Relaxed surfaces of HfTa5C5 (Cm)

Miller indices refer to the conventional cell with roughly a = 5.5 Å, b = 9.5 Å, c = 5.5 Å, beta = 109.5°. A slab's termination, or an adsorbate's site, needn't be the most stable one. Unless it was free, the lattice is the bulk crystal's, which may come from another functional.

A (131) slab with OH added as an adsorbate (C20HHf4OTa20), relaxed in RPBE with the first 22 atoms held:
46
Lattice="7.1383 0 0 2.826 8.5307 0 0 0 21.9562" pbc="T T F"
C 2.86 1.384 6.18
C 1.43 4.293 6.2
C 4.237 5.722 6.222
C 5.682 2.823 6.272
C 9.913 8.517 6.272
Ta 3.521 3.545 6.427
Hf 6.344 4.907 6.386
Ta 4.834 7.885 6.442
Ta 5.01 0.844 6.465
Ta 0.769 2.163 6.459
Ta 2.225 6.304 6.452
Ta 9.922 8.51 8.509
C 5.008 0.706 8.581
Hf 2.823 1.36 8.596
C 7.814 2.14 8.597
Ta 5.767 2.787 8.623
Ta 8.465 4.322 8.558
C 6.4 4.976 8.621
Ta 4.29 5.779 8.593
C 2.127 6.395 8.575
C 4.964 7.803 8.59
Ta 7.152 7.124 8.689
Ta 4.956 0.767 10.772
Ta 0.746 2.2 10.802
C 5.715 2.844 10.842
Ta 6.404 4.939 10.788
C 4.285 5.675 10.82
Hf 2.107 6.342 10.806
C 7.085 7.128 10.84
Ta 4.989 7.788 10.824
C 2.858 1.424 10.852
Ta 3.577 3.57 10.897
C 1.417 4.237 10.85
Ta 4.142 5.801 12.939
Ta 7.194 7.247 12.932
Ta 2.799 1.381 12.96
Hf 5.693 2.75 13.048
Ta 2.896 8.528 13
C 5.018 0.688 13.136
C 3.561 3.592 13.147
C 0.751 2.1 13.171
Ta 1.523 4.214 13.22
C 9.245 6.427 13.189
C 5.014 7.787 13.207
O 8.194 4.346 15.142
H 8.098 3.543 15.675

A (131) slab with OH added as an adsorbate (C20HHf4OTa20), relaxed in RPBE with the first 22 atoms held:
46
Lattice="7.1383 0 0 2.826 8.5307 0 0 0 21.9562" pbc="T T F"
C 0.747 2.151 6.211
C 9.226 6.385 6.205
C 5.004 7.789 6.213
C 5.009 0.684 6.286
C 3.553 3.596 6.288
Ta 0.048 0.01 6.438
Hf 5.696 2.756 6.387
Ta 2.794 1.381 6.459
Ta 1.52 4.216 6.454
Ta 4.136 5.8 6.475
Ta 7.192 7.226 6.484
Ta 3.599 3.569 8.509
Ta 4.913 0.766 8.639
C 2.847 1.421 8.576
Ta 0.738 2.224 8.605
C 5.713 2.84 8.622
C 1.411 4.248 8.607
C 4.281 5.681 8.616
Hf 9.235 6.336 8.601
C 7.087 7.116 8.601
Ta 5.041 7.762 8.575
Ta 6.37 4.955 8.689
C 5.009 0.712 10.847
Hf 2.812 1.373 10.821
C 7.803 2.134 10.823
Ta 5.745 2.82 10.796
Ta 8.502 4.295 10.839
C 6.402 4.973 10.847
Ta 4.275 5.757 10.809
Ta 7.106 7.117 10.785
C 2.123 6.39 10.865
C 4.953 7.801 10.86
Ta 9.949 8.503 10.901
Ta 5.022 0.861 12.947
Ta 0.767 2.163 12.96
Ta 3.495 3.546 13.014
Hf 6.34 4.898 13.047
Ta 2.217 6.304 12.963
C 2.864 1.433 13.213
C 5.678 2.831 13.153
C 1.422 4.295 13.223
C 4.209 5.685 13.167
Ta 4.827 7.894 13.243
C 9.906 8.526 13.158
O 5.239 7.718 15.169
H 4.847 7 15.689

A (131) slab with OH added as an adsorbate (C20HHf4OTa20), relaxed in RPBE with the first 22 atoms held:
46
Lattice="7.1383 0 0 2.826 8.5307 0 0 0 21.9562" pbc="T T F"
C 2.86 1.384 6.18
C 1.43 4.293 6.2
C 4.237 5.722 6.222
C 5.682 2.823 6.272
C 9.913 8.517 6.272
Ta 3.521 3.545 6.427
Hf 6.344 4.907 6.386
Ta 4.834 7.885 6.442
Ta 5.01 0.844 6.465
Ta 0.769 2.163 6.459
Ta 2.225 6.304 6.452
Ta 9.922 8.51 8.509
C 5.008 0.706 8.581
Hf 2.823 1.36 8.596
C 7.814 2.14 8.597
Ta 5.767 2.787 8.623
Ta 8.465 4.322 8.558
C 6.4 4.976 8.621
Ta 4.29 5.779 8.593
C 2.127 6.395 8.575
C 4.964 7.803 8.59
Ta 7.152 7.124 8.689
Ta 4.971 0.771 10.783
Ta 7.846 2.156 10.797
C 1.423 4.232 10.82
Ta 6.377 4.943 10.773
Hf 2.123 6.371 10.8
C 7.081 7.13 10.848
Ta 4.977 7.783 10.833
C 2.854 1.416 10.853
C 5.711 2.848 10.86
Ta 3.607 3.558 10.871
C 4.283 5.675 10.857
Ta 2.768 1.366 12.948
Ta 1.496 4.203 12.933
Ta 7.202 7.261 12.934
Ta 0.049 0.005 12.999
C 3.436 3.525 12.996
Ta 4.178 5.758 13.024
Hf 5.679 2.83 13.124
C 5.013 0.712 13.154
C 0.728 2.152 13.206
C 9.244 6.377 13.225
C 5.016 7.777 13.228
O 5.355 4.594 14.569
H 4.732 4.335 15.272
